Relaxed structures from a DFT study of W(CO)6 adsorbed on Mo(110), with half a layer of O in threefold hollows (2×1)

They can include metastable forms and reference structures, such as a clean host or a free molecule. Learned potentials proposed many of the starting structures, and made any amorphous part.

A slab (C6Mo64O14W), relaxed in r2SCAN+rVV10 with the first 32 atoms held:
85
Lattice="10.8912 0 0 -3.6304 10.2683 0 0 0 29" pbc="T T F"
Mo 0.908 1.284 5
Mo 3.63 1.284 5
Mo 6.353 1.284 5
Mo 9.076 1.284 5
Mo 0 3.851 5
Mo 2.723 3.851 5
Mo 5.446 3.851 5
Mo 8.168 3.851 5
Mo -0.908 6.418 5
Mo 1.815 6.418 5
Mo 4.538 6.418 5
Mo 7.261 6.418 5
Mo -1.815 8.985 5
Mo 0.908 8.985 5
Mo 3.63 8.985 5
Mo 6.353 8.985 5
Mo 0 0 7.223
Mo 2.723 0 7.223
Mo 5.446 0 7.223
Mo 8.168 0 7.223
Mo -0.908 2.567 7.223
Mo 1.815 2.567 7.223
Mo 4.538 2.567 7.223
Mo 7.261 2.567 7.223
Mo -1.815 5.134 7.223
Mo 0.908 5.134 7.223
Mo 3.63 5.134 7.223
Mo 6.353 5.134 7.223
Mo -2.723 7.701 7.223
Mo 0 7.701 7.223
Mo 2.723 7.701 7.223
Mo 5.446 7.701 7.223
Mo 3.616 1.299 9.407
Mo 2.702 3.858 9.411
Mo 1.803 6.439 9.415
Mo 0.891 9.006 9.405
Mo 6.342 8.996 9.43
Mo 0.888 1.304 9.49
Mo 6.347 1.286 9.462
Mo 9.053 1.307 9.451
Mo -0.017 3.88 9.512
Mo 5.45 3.854 9.47
Mo 8.169 3.857 9.488
Mo 4.529 6.423 9.473
Mo 7.261 6.422 9.454
Mo -0.912 6.452 9.473
Mo -1.818 8.998 9.475
Mo 3.634 8.991 9.474
Mo 5.344 0.084 11.59
Mo 10.797 0.108 11.623
Mo 4.44 2.641 11.597
Mo 3.505 5.202 11.614
Mo 0.022 7.667 11.649
Mo 2.616 7.781 11.61
Mo 1.849 2.534 11.69
Mo 9.935 2.558 11.746
Mo 0.924 5.078 11.67
Mo 6.287 5.098 11.657
Mo 5.45 7.671 11.694
Mo 8.057 7.778 11.668
Mo -0.884 10.229 11.672
Mo 4.538 10.211 11.675
Mo 7.309 2.56 11.762
Mo 8.917 5.199 11.827
O 6.729 0.845 12.792
O 1.334 0.891 12.814
O 5.79 3.449 12.803
O 4.896 6.033 12.811
O -0.347 6.098 12.819
O -1.349 8.623 12.804
O 4.019 8.604 12.802
O 0.523 3.472 12.873
C 8.639 3.893 13.374
O 8.662 2.604 13.506
O 6.978 7.902 13.764
C 7.481 6.909 14.197
W 8.19 5.295 15.066
C 6.284 4.537 15.241
C -0.824 6.124 15.309
O 5.233 4.196 15.529
O 0.164 6.607 15.613
C 8.932 3.625 16.087
O 9.345 2.73 16.651
C 7.778 6.068 16.875
O 7.521 6.5 17.905

A slab (C6Mo64O14W), relaxed in r2SCAN+rVV10 with the first 32 atoms held:
85
Lattice="10.8912 0 0 -3.6304 10.2683 0 0 0 29" pbc="T T F"
Mo 0.908 1.284 5
Mo 3.63 1.284 5
Mo 6.353 1.284 5
Mo 9.076 1.284 5
Mo 0 3.851 5
Mo 2.723 3.851 5
Mo 5.446 3.851 5
Mo 8.168 3.851 5
Mo -0.908 6.418 5
Mo 1.815 6.418 5
Mo 4.538 6.418 5
Mo 7.261 6.418 5
Mo -1.815 8.985 5
Mo 0.908 8.985 5
Mo 3.63 8.985 5
Mo 6.353 8.985 5
Mo 0 0 7.223
Mo 2.723 0 7.223
Mo 5.446 0 7.223
Mo 8.168 0 7.223
Mo -0.908 2.567 7.223
Mo 1.815 2.567 7.223
Mo 4.538 2.567 7.223
Mo 7.261 2.567 7.223
Mo -1.815 5.134 7.223
Mo 0.908 5.134 7.223
Mo 3.63 5.134 7.223
Mo 6.353 5.134 7.223
Mo -2.723 7.701 7.223
Mo 0 7.701 7.223
Mo 2.723 7.701 7.223
Mo 5.446 7.701 7.223
Mo 3.603 1.299 9.397
Mo 2.704 3.855 9.392
Mo 1.804 6.433 9.402
Mo 0.893 9.007 9.397
Mo 0.879 1.309 9.495
Mo 6.342 1.286 9.456
Mo 9.049 1.309 9.45
Mo 5.437 3.85 9.466
Mo -0.021 3.873 9.509
Mo 8.151 3.865 9.483
Mo 4.54 6.414 9.473
Mo 7.267 6.416 9.484
Mo -0.906 6.464 9.455
Mo -1.821 9.002 9.479
Mo 3.622 8.989 9.463
Mo 6.365 8.99 9.454
Mo 5.338 0.087 11.583
Mo 10.769 0.106 11.649
Mo 4.423 2.64 11.573
Mo 3.519 5.191 11.584
Mo 5.384 7.645 11.644
Mo 0.025 7.68 11.634
Mo 2.607 7.781 11.601
Mo -0.89 10.23 11.648
Mo 1.822 2.525 11.674
Mo 7.269 2.544 11.737
Mo 0.947 5.074 11.654
Mo 8.976 5.248 11.734
Mo 4.516 10.229 11.663
Mo 9.895 2.58 11.76
Mo 6.365 5.112 11.825
Mo 8.035 7.763 11.914
O 1.357 0.909 12.805
O 6.72 0.853 12.791
O 5.744 3.378 12.817
O 4.827 6.048 12.808
O -0.291 6.088 12.809
O 4.011 8.617 12.786
O 0.481 3.473 12.854
O -1.218 8.671 12.856
C 8.501 4.057 13.379
C 7.027 8.562 13.446
O 8.586 2.795 13.553
O 6.58 9.286 14.257
W 7.864 5.779 14.438
C 6.09 4.883 14.854
C -1.354 6.897 14.939
O 5.128 4.475 15.322
O -0.507 7.485 15.424
C 6.981 6.997 15.815
C 8.558 4.609 15.872
O 6.457 7.601 16.63
O 8.993 3.899 16.657

A slab (C6Mo64O14W), relaxed in r2SCAN+rVV10 with the first 32 atoms held:
85
Lattice="10.8912 0 0 -3.6304 10.2683 0 0 0 29" pbc="T T F"
Mo 0.908 1.284 5
Mo 3.63 1.284 5
Mo 6.353 1.284 5
Mo 9.076 1.284 5
Mo 0 3.851 5
Mo 2.723 3.851 5
Mo 5.446 3.851 5
Mo 8.168 3.851 5
Mo -0.908 6.418 5
Mo 1.815 6.418 5
Mo 4.538 6.418 5
Mo 7.261 6.418 5
Mo -1.815 8.985 5
Mo 0.908 8.985 5
Mo 3.63 8.985 5
Mo 6.353 8.985 5
Mo 0 0 7.223
Mo 2.723 0 7.223
Mo 5.446 0 7.223
Mo 8.168 0 7.223
Mo -0.908 2.567 7.223
Mo 1.815 2.567 7.223
Mo 4.538 2.567 7.223
Mo 7.261 2.567 7.223
Mo -1.815 5.134 7.223
Mo 0.908 5.134 7.223
Mo 3.63 5.134 7.223
Mo 6.353 5.134 7.223
Mo -2.723 7.701 7.223
Mo 0 7.701 7.223
Mo 2.723 7.701 7.223
Mo 5.446 7.701 7.223
Mo 9.061 1.299 9.407
Mo 8.148 3.858 9.412
Mo 7.248 6.439 9.415
Mo 0.896 8.996 9.43
Mo 6.337 9.006 9.405
Mo 0.901 1.285 9.462
Mo 3.607 1.307 9.45
Mo 6.334 1.304 9.49
Mo 0.004 3.853 9.47
Mo 2.724 3.856 9.488
Mo 5.428 3.881 9.512
Mo -0.917 6.423 9.473
Mo 1.815 6.422 9.454
Mo 4.533 6.452 9.473
Mo -1.811 8.991 9.474
Mo 3.627 8.998 9.475
Mo 5.351 0.107 11.623
Mo 10.79 0.084 11.59
Mo 9.886 2.641 11.597
Mo 8.95 5.201 11.615
Mo 5.467 7.667 11.649
Mo 8.061 7.781 11.61
Mo 7.294 2.534 11.69
Mo 4.489 2.558 11.745
Mo 0.842 5.098 11.657
Mo 6.369 5.078 11.671
Mo 0.004 7.67 11.692
Mo 2.61 7.778 11.668
Mo -0.908 10.211 11.674
Mo 4.562 10.229 11.671
Mo 1.863 2.559 11.762
Mo 3.47 5.198 11.829
O 1.283 0.844 12.792
O 6.779 0.891 12.813
O 0.344 3.448 12.804
O -0.549 6.034 12.81
O 5.097 6.098 12.82
O -1.427 8.603 12.801
O 4.098 8.624 12.803
O 5.968 3.473 12.873
C 3.191 3.887 13.374
O 3.22 2.598 13.504
O 1.545 7.905 13.767
C 2.052 6.911 14.194
W 2.736 5.287 15.064
C 0.813 4.572 15.228
C 4.637 6.059 15.315
O -0.245 4.25 15.509
O 5.641 6.504 15.624
C 3.405 3.595 16.098
O 3.767 2.686 16.675
C 2.34 6.075 16.871
O 2.095 6.517 17.899

A slab (C6Mo64O14W), relaxed in r2SCAN+rVV10 with the first 32 atoms held:
85
Lattice="10.8912 0 0 -3.6304 10.2683 0 0 0 29" pbc="T T F"
Mo 0.908 1.284 5
Mo 3.63 1.284 5
Mo 6.353 1.284 5
Mo 9.076 1.284 5
Mo 0 3.851 5
Mo 2.723 3.851 5
Mo 5.446 3.851 5
Mo 8.168 3.851 5
Mo -0.908 6.418 5
Mo 1.815 6.418 5
Mo 4.538 6.418 5
Mo 7.261 6.418 5
Mo -1.815 8.985 5
Mo 0.908 8.985 5
Mo 3.63 8.985 5
Mo 6.353 8.985 5
Mo 0 0 7.223
Mo 2.723 0 7.223
Mo 5.446 0 7.223
Mo 8.168 0 7.223
Mo -0.908 2.567 7.223
Mo 1.815 2.567 7.223
Mo 4.538 2.567 7.223
Mo 7.261 2.567 7.223
Mo -1.815 5.134 7.223
Mo 0.908 5.134 7.223
Mo 3.63 5.134 7.223
Mo 6.353 5.134 7.223
Mo -2.723 7.701 7.223
Mo 0 7.701 7.223
Mo 2.723 7.701 7.223
Mo 5.446 7.701 7.223
Mo 3.611 1.298 9.43
Mo 9.057 1.297 9.43
Mo 2.704 3.864 9.428
Mo 8.149 3.866 9.431
Mo 1.797 6.433 9.428
Mo 7.242 6.432 9.432
Mo 0.889 9 9.43
Mo 6.334 8.999 9.431
Mo 0.903 1.292 9.486
Mo 6.348 1.292 9.485
Mo -0.005 3.858 9.482
Mo 5.44 3.858 9.485
Mo -0.915 6.425 9.485
Mo 4.532 6.426 9.485
Mo -1.82 8.993 9.485
Mo 3.624 8.992 9.487
Mo 5.337 0.081 11.629
Mo 10.782 0.076 11.633
Mo 4.429 2.648 11.631
Mo 9.872 2.646 11.626
Mo 3.519 5.216 11.627
Mo 8.963 5.211 11.635
Mo 2.613 7.781 11.635
Mo 8.057 7.783 11.633
Mo 1.835 2.538 11.699
Mo 7.281 2.538 11.699
Mo 0.924 5.103 11.686
Mo 6.37 5.104 11.7
Mo 0.017 7.676 11.691
Mo 5.465 7.671 11.701
Mo -0.889 10.239 11.7
Mo 4.557 10.238 11.7
O 1.301 0.913 12.813
O 6.749 0.914 12.811
O 0.397 3.481 12.811
O 5.843 3.482 12.812
O 4.929 6.045 12.815
O -0.499 6.052 12.809
O -1.416 8.613 12.814
O 4.029 8.617 12.813
O 1.44 7.567 14.726
O 2.718 3.151 14.829
O 9.082 4.246 14.863
C 2.009 3.829 15.42
C -0.857 4.531 15.43
C 1.196 6.641 15.357
W 0.791 5.029 16.543
C 2.401 5.518 17.713
C -0.407 6.221 17.706
C 0.395 3.432 17.77
O 3.294 5.789 18.371
O -1.071 6.886 18.354
O 0.176 2.544 18.453

A slab (C6Mo64O14W), relaxed in r2SCAN+rVV10 with the first 32 atoms held:
85
Lattice="10.8912 0 0 -3.6304 10.2683 0 0 0 29" pbc="T T F"
Mo 0.908 1.284 5
Mo 3.63 1.284 5
Mo 6.353 1.284 5
Mo 9.076 1.284 5
Mo 0 3.851 5
Mo 2.723 3.851 5
Mo 5.446 3.851 5
Mo 8.168 3.851 5
Mo -0.908 6.418 5
Mo 1.815 6.418 5
Mo 4.538 6.418 5
Mo 7.261 6.418 5
Mo -1.815 8.985 5
Mo 0.908 8.985 5
Mo 3.63 8.985 5
Mo 6.353 8.985 5
Mo 0 0 7.223
Mo 2.723 0 7.223
Mo 5.446 0 7.223
Mo 8.168 0 7.223
Mo -0.908 2.567 7.223
Mo 1.815 2.567 7.223
Mo 4.538 2.567 7.223
Mo 7.261 2.567 7.223
Mo -1.815 5.134 7.223
Mo 0.908 5.134 7.223
Mo 3.63 5.134 7.223
Mo 6.353 5.134 7.223
Mo -2.723 7.701 7.223
Mo 0 7.701 7.223
Mo 2.723 7.701 7.223
Mo 5.446 7.701 7.223
Mo 9.065 1.299 9.402
Mo 8.154 3.873 9.397
Mo 7.234 6.433 9.398
Mo 6.335 8.989 9.392
Mo 0.91 1.28 9.473
Mo 3.636 1.281 9.485
Mo 6.355 1.33 9.455
Mo -0.008 3.855 9.463
Mo 2.735 3.855 9.454
Mo 5.44 3.868 9.479
Mo -0.919 6.42 9.456
Mo 1.789 6.443 9.45
Mo 4.51 6.443 9.495
Mo -1.823 8.984 9.466
Mo 0.89 8.999 9.483
Mo 3.61 9.007 9.509
Mo 10.78 0.057 11.584
Mo 1.754 2.512 11.644
Mo 7.286 2.546 11.633
Mo 9.868 2.647 11.601
Mo 6.371 5.096 11.648
Mo 3.509 5.24 11.649
Mo 8.969 5.221 11.583
Mo 8.055 7.774 11.574
Mo 5.346 0.115 11.733
Mo 0.886 5.095 11.663
Mo 0.008 7.678 11.737
Mo 5.453 7.659 11.674
Mo 4.578 10.208 11.653
Mo 2.634 7.714 11.759
Mo -0.895 10.246 11.826
Mo 4.405 2.629 11.915
O 1.197 0.914 12.807
O 6.971 0.954 12.808
O 0.38 3.484 12.786
O -0.54 5.987 12.791
O 4.987 6.042 12.806
O -1.517 8.513 12.819
O 6.043 3.537 12.856
O 4.112 8.606 12.853
C 3.395 3.422 13.448
C 1.242 9.191 13.377
O 1.327 7.928 13.552
O 2.946 4.145 14.259
W 4.241 0.646 14.439
C 5.922 1.756 14.937
C -1.169 10.031 14.855
O -2.133 9.629 15.324
O 6.772 2.34 15.421
C 3.378 1.865 15.829
C 1.299 9.735 15.867
O 1.729 9.017 16.649
O 2.867 2.468 16.652

A slab (C6Mo64O14W), relaxed in r2SCAN+rVV10 with the first 32 atoms held:
85
Lattice="10.8912 0 0 -3.6304 10.2683 0 0 0 29" pbc="T T F"
Mo 0.908 1.284 5
Mo 3.63 1.284 5
Mo 6.353 1.284 5
Mo 9.076 1.284 5
Mo 0 3.851 5
Mo 2.723 3.851 5
Mo 5.446 3.851 5
Mo 8.168 3.851 5
Mo -0.908 6.418 5
Mo 1.815 6.418 5
Mo 4.538 6.418 5
Mo 7.261 6.418 5
Mo -1.815 8.985 5
Mo 0.908 8.985 5
Mo 3.63 8.985 5
Mo 6.353 8.985 5
Mo 0 0 7.223
Mo 2.723 0 7.223
Mo 5.446 0 7.223
Mo 8.168 0 7.223
Mo -0.908 2.567 7.223
Mo 1.815 2.567 7.223
Mo 4.538 2.567 7.223
Mo 7.261 2.567 7.223
Mo -1.815 5.134 7.223
Mo 0.908 5.134 7.223
Mo 3.63 5.134 7.223
Mo 6.353 5.134 7.223
Mo -2.723 7.701 7.223
Mo 0 7.701 7.223
Mo 2.723 7.701 7.223
Mo 5.446 7.701 7.223
Mo 3.608 1.297 9.431
Mo 9.054 1.297 9.422
Mo 2.707 3.858 9.438
Mo 8.16 3.857 9.437
Mo 1.816 6.427 9.434
Mo 7.261 6.425 9.435
Mo 0.891 9.008 9.421
Mo 6.333 9.005 9.408
Mo 0.901 1.29 9.479
Mo 6.34 1.294 9.486
Mo -0.009 3.864 9.491
Mo 5.427 3.872 9.483
Mo -0.894 6.431 9.472
Mo 4.53 6.428 9.481
Mo -1.822 8.999 9.478
Mo 3.621 8.995 9.478
Mo 5.348 0.068 11.636
Mo 10.777 0.076 11.618
Mo 4.44 2.635 11.602
Mo 9.871 2.624 11.631
Mo 6.315 5.08 11.647
Mo 2.617 7.786 11.615
Mo 8.059 7.795 11.609
Mo 1.842 2.536 11.741
Mo 7.293 2.54 11.703
Mo 0.916 5.1 11.67
Mo 3.496 5.192 11.725
Mo 0.018 7.668 11.665
Mo 5.454 7.692 11.656
Mo -0.895 10.227 11.688
Mo 4.557 10.236 11.688
Mo 8.955 5.232 11.787
O 1.269 0.863 12.799
O 6.746 0.906 12.806
O 0.357 3.478 12.799
O 5.854 3.45 12.812
O -1.38 8.61 12.8
O 4.07 8.619 12.812
O -0.336 6.064 12.855
O 5.013 6.091 12.896
C 7.946 5.884 13.382
O 2.681 2.824 14.146
C 3.085 3.924 14.206
O 7.588 6.24 14.437
C 2.349 6.914 14.533
O 1.469 7.654 14.621
W 3.926 5.654 14.732
C 5.492 4.455 15.378
C 4.936 7.269 15.602
O 6.268 3.784 15.873
O 5.471 8.13 16.112
C 3.042 5.264 16.472
O 2.522 5.03 17.467

A slab (C6Mo64O14W), relaxed in rev-vdW-DF2 with the first 32 atoms held:
85
Lattice="10.9054 0 0 -3.6351 10.2817 0 0 0 29.0377" pbc="T T F"
Mo 0.909 1.286 5.007
Mo 3.635 1.286 5.007
Mo 6.361 1.286 5.007
Mo 9.088 1.286 5.007
Mo 0 3.856 5.007
Mo 2.727 3.856 5.007
Mo 5.453 3.856 5.007
Mo 8.179 3.856 5.007
Mo -0.909 6.426 5.007
Mo 1.817 6.426 5.007
Mo 4.544 6.426 5.007
Mo 7.27 6.426 5.007
Mo -1.817 8.997 5.007
Mo 0.909 8.997 5.007
Mo 3.635 8.997 5.007
Mo 6.361 8.997 5.007
Mo 0 0 7.232
Mo 2.727 0 7.232
Mo 5.453 0 7.232
Mo 8.179 0 7.232
Mo -0.909 2.57 7.232
Mo 1.817 2.57 7.232
Mo 4.544 2.57 7.232
Mo 7.27 2.57 7.232
Mo -1.817 5.141 7.232
Mo 0.909 5.141 7.232
Mo 3.635 5.141 7.232
Mo 6.361 5.141 7.232
Mo -2.727 7.711 7.232
Mo 0 7.711 7.232
Mo 2.727 7.711 7.232
Mo 5.453 7.711 7.232
Mo 3.618 1.302 9.417
Mo 2.705 3.865 9.423
Mo 1.802 6.447 9.425
Mo 0.89 9.019 9.415
Mo 6.349 9.009 9.441
Mo 0.888 1.307 9.501
Mo 6.356 1.29 9.476
Mo 9.063 1.309 9.462
Mo -0.02 3.885 9.52
Mo 5.456 3.858 9.481
Mo 8.179 3.864 9.504
Mo 4.535 6.432 9.487
Mo 7.271 6.43 9.467
Mo -0.918 6.457 9.487
Mo -1.825 9.009 9.488
Mo 3.636 9.003 9.485
Mo 5.347 0.089 11.605
Mo 10.808 0.107 11.638
Mo 4.444 2.652 11.612
Mo 3.501 5.212 11.63
Mo 2.61 7.797 11.624
Mo 1.846 2.543 11.7
Mo 0.915 5.092 11.679
Mo 6.29 5.112 11.67
Mo 0.012 7.682 11.657
Mo 5.442 7.682 11.696
Mo 8.058 7.795 11.691
Mo -0.892 10.25 11.679
Mo 4.537 10.229 11.686
Mo 7.312 2.569 11.781
Mo 9.951 2.569 11.753
Mo 8.926 5.206 11.859
O 6.734 0.849 12.816
O 1.339 0.896 12.835
O 5.799 3.463 12.83
O 4.904 6.049 12.831
O -0.347 6.114 12.847
O -1.343 8.643 12.824
O 4.023 8.616 12.823
O 0.529 3.482 12.895
C 8.658 3.884 13.411
O 8.68 2.583 13.516
O 7.051 7.909 13.844
C 7.549 6.9 14.255
W 8.26 5.262 15.114
C 6.349 4.501 15.308
C -0.758 6.084 15.358
O 5.298 4.149 15.612
O 0.242 6.556 15.671
C 9.017 3.59 16.122
O 9.444 2.691 16.687
C 7.859 6.022 16.944
O 7.607 6.442 17.988

A slab (C6Mo64O14W), relaxed in vdW-DF2 with the first 32 atoms held:
85
Lattice="11.1831 0 0 -3.7277 10.5435 0 0 0 29.7772" pbc="T T F"
Mo 0.932 1.318 5.134
Mo 3.727 1.318 5.134
Mo 6.523 1.318 5.134
Mo 9.319 1.318 5.134
Mo 0 3.954 5.134
Mo 2.796 3.954 5.134
Mo 5.592 3.954 5.134
Mo 8.387 3.954 5.134
Mo -0.932 6.59 5.134
Mo 1.864 6.59 5.134
Mo 4.66 6.59 5.134
Mo 7.456 6.59 5.134
Mo -1.864 9.226 5.134
Mo 0.932 9.226 5.134
Mo 3.727 9.226 5.134
Mo 6.523 9.226 5.134
Mo 0 0 7.417
Mo 2.796 0 7.417
Mo 5.592 0 7.417
Mo 8.387 0 7.417
Mo -0.932 2.636 7.417
Mo 1.864 2.636 7.417
Mo 4.66 2.636 7.417
Mo 7.456 2.636 7.417
Mo -1.864 5.272 7.417
Mo 0.932 5.272 7.417
Mo 3.727 5.272 7.417
Mo 6.523 5.272 7.417
Mo -2.796 7.907 7.417
Mo 0 7.907 7.417
Mo 2.796 7.907 7.417
Mo 5.592 7.907 7.417
Mo 0.914 1.339 9.748
Mo 3.705 1.335 9.667
Mo 6.518 1.321 9.72
Mo 9.295 1.337 9.7
Mo 2.775 3.966 9.667
Mo 5.593 3.958 9.73
Mo 8.393 3.969 9.739
Mo -0.919 6.621 9.712
Mo 1.849 6.615 9.67
Mo 4.66 6.599 9.731
Mo 7.452 6.592 9.692
Mo -1.871 9.237 9.737
Mo 3.726 9.233 9.731
Mo 6.508 9.246 9.681
Mo 0.914 9.256 9.66
Mo -0.02 3.982 9.773
Mo 5.462 0.095 11.914
Mo 4.532 2.722 11.922
Mo 3.583 5.346 11.931
Mo 2.67 7.997 11.922
Mo 8.264 7.98 11.94
Mo 11.049 0.114 11.956
Mo 1.898 2.595 12.001
Mo 7.475 2.608 12.024
Mo 0.965 5.216 11.985
Mo 6.499 5.237 11.991
Mo 0.034 7.877 11.965
Mo 5.615 7.862 12.002
Mo -0.902 10.503 12
Mo 4.667 10.482 11.999
Mo 10.158 2.601 12.051
Mo 9.133 5.385 12.127
O 1.365 0.913 13.142
O 6.912 0.874 13.121
O 5.955 3.55 13.125
O 5.037 6.193 13.13
O -0.352 6.267 13.142
O -1.458 8.831 13.112
O 4.129 8.821 13.121
O 0.499 3.562 13.169
O 8.876 2.906 13.872
C 8.87 4.197 13.924
O 6.707 7.955 15.157
C 7.356 7.008 15.317
W 8.593 5.396 15.778
C -0.98 6.756 15.75
O -0.133 7.528 15.861
C 6.929 4.126 16.004
O 6.019 3.452 16.201
C -1.212 3.931 16.426
O -0.438 3.162 16.785
C 8.319 5.81 17.789
O 8.154 5.973 18.921

A slab (C6Mo64O14W), relaxed in rev-vdW-DF2 with the first 32 atoms held:
85
Lattice="10.9054 0 0 -3.6351 10.2817 0 0 0 29.0377" pbc="T T F"
Mo 0.909 1.286 5.007
Mo 3.635 1.286 5.007
Mo 6.361 1.286 5.007
Mo 9.088 1.286 5.007
Mo 0 3.856 5.007
Mo 2.727 3.856 5.007
Mo 5.453 3.856 5.007
Mo 8.179 3.856 5.007
Mo -0.909 6.426 5.007
Mo 1.817 6.426 5.007
Mo 4.544 6.426 5.007
Mo 7.27 6.426 5.007
Mo -1.817 8.997 5.007
Mo 0.909 8.997 5.007
Mo 3.635 8.997 5.007
Mo 6.361 8.997 5.007
Mo 0 0 7.232
Mo 2.727 0 7.232
Mo 5.453 0 7.232
Mo 8.179 0 7.232
Mo -0.909 2.57 7.232
Mo 1.817 2.57 7.232
Mo 4.544 2.57 7.232
Mo 7.27 2.57 7.232
Mo -1.817 5.141 7.232
Mo 0.909 5.141 7.232
Mo 3.635 5.141 7.232
Mo 6.361 5.141 7.232
Mo -2.727 7.711 7.232
Mo 0 7.711 7.232
Mo 2.727 7.711 7.232
Mo 5.453 7.711 7.232
Mo 3.616 1.298 9.438
Mo 9.065 1.302 9.436
Mo 2.71 3.866 9.442
Mo 1.817 6.434 9.449
Mo 7.267 6.435 9.447
Mo 0.891 9.02 9.434
Mo 6.342 9.021 9.422
Mo 0.903 1.295 9.494
Mo 6.349 1.295 9.497
Mo -0.017 3.872 9.503
Mo 5.433 3.876 9.492
Mo 8.165 3.866 9.45
Mo -0.898 6.438 9.484
Mo 4.535 6.434 9.497
Mo -1.825 9.011 9.489
Mo 3.624 9.006 9.49
Mo 5.347 0.075 11.65
Mo 10.787 0.081 11.643
Mo 9.876 2.639 11.65
Mo 4.429 2.655 11.618
Mo 2.617 7.8 11.631
Mo 8.065 7.814 11.624
Mo 1.822 2.534 11.712
Mo 7.284 2.554 11.716
Mo 0.914 5.109 11.686
Mo 6.313 5.099 11.667
Mo 0.008 7.681 11.677
Mo 5.452 7.705 11.669
Mo -0.9 10.248 11.699
Mo 4.553 10.26 11.697
Mo 3.497 5.192 11.752
Mo 8.967 5.242 11.791
O 1.284 0.889 12.819
O 6.755 0.913 12.83
O 0.377 3.475 12.82
O 5.85 3.466 12.841
O -1.383 8.628 12.824
O 4.08 8.64 12.831
O -0.344 6.069 12.878
O 4.996 6.1 12.92
C 7.951 5.902 13.395
O 2.567 2.899 14.547
C 3.009 3.974 14.473
O 7.62 6.247 14.47
C 2.314 6.998 14.592
O 1.417 7.728 14.699
W 3.915 5.753 14.796
C 5.473 4.556 15.472
C 4.931 7.411 15.552
O 6.24 3.878 15.99
O 5.466 8.303 16.032
C 3.094 5.49 16.596
O 2.614 5.332 17.636

A slab (C6Mo64O14W), relaxed in vdW-DF2 with the first 32 atoms held:
85
Lattice="11.1831 0 0 -3.7277 10.5435 0 0 0 29.7772" pbc="T T F"
Mo 0.932 1.318 5.134
Mo 3.727 1.318 5.134
Mo 6.523 1.318 5.134
Mo 9.319 1.318 5.134
Mo 0 3.954 5.134
Mo 2.796 3.954 5.134
Mo 5.592 3.954 5.134
Mo 8.387 3.954 5.134
Mo -0.932 6.59 5.134
Mo 1.864 6.59 5.134
Mo 4.66 6.59 5.134
Mo 7.456 6.59 5.134
Mo -1.864 9.226 5.134
Mo 0.932 9.226 5.134
Mo 3.727 9.226 5.134
Mo 6.523 9.226 5.134
Mo 0 0 7.417
Mo 2.796 0 7.417
Mo 5.592 0 7.417
Mo 8.387 0 7.417
Mo -0.932 2.636 7.417
Mo 1.864 2.636 7.417
Mo 4.66 2.636 7.417
Mo 7.456 2.636 7.417
Mo -1.864 5.272 7.417
Mo 0.932 5.272 7.417
Mo 3.727 5.272 7.417
Mo 6.523 5.272 7.417
Mo -2.796 7.907 7.417
Mo 0 7.907 7.417
Mo 2.796 7.907 7.417
Mo 5.592 7.907 7.417
Mo 0.925 1.327 9.739
Mo 3.708 1.334 9.678
Mo 6.518 1.327 9.738
Mo 9.298 1.331 9.682
Mo -0.023 3.976 9.748
Mo 2.777 3.967 9.678
Mo 5.577 3.975 9.741
Mo 8.376 3.967 9.692
Mo -0.915 6.608 9.718
Mo 1.862 6.601 9.682
Mo 4.658 6.596 9.746
Mo 7.457 6.596 9.696
Mo -1.871 9.243 9.737
Mo 3.722 9.235 9.732
Mo 6.502 9.247 9.67
Mo 0.912 9.258 9.668
Mo 5.465 0.074 11.945
Mo 11.049 0.077 11.948
Mo 4.518 2.719 11.919
Mo 2.674 8.007 11.906
Mo 8.259 8 11.925
Mo 1.885 2.586 12.001
Mo 7.482 2.597 12.017
Mo 10.111 2.705 11.956
Mo 0.957 5.232 11.979
Mo 6.477 5.212 11.974
Mo 3.573 5.332 12.024
Mo 0.028 7.872 11.968
Mo 5.608 7.863 11.995
Mo -0.902 10.499 12.008
Mo 4.692 10.501 12.007
Mo 9.16 5.357 12.122
O 1.319 0.912 13.119
O 6.923 0.916 13.124
O 5.991 3.531 13.134
O 0.397 3.557 13.112
O -1.431 8.831 13.119
O 4.171 8.836 13.128
O -0.322 6.238 13.171
O 5.09 6.195 13.258
C 8.33 5.813 13.948
O 8.04 6.099 15.037
C 3.036 4.138 15.138
C 2.535 7.16 15.136
O 2.473 3.125 15.207
O 1.631 7.888 15.157
W 4.146 5.873 15.355
C 5.703 4.537 15.875
C 5.327 7.558 15.872
O 5.953 8.471 16.18
O 6.464 3.777 16.282
C 3.532 5.748 17.282
O 3.186 5.684 18.385
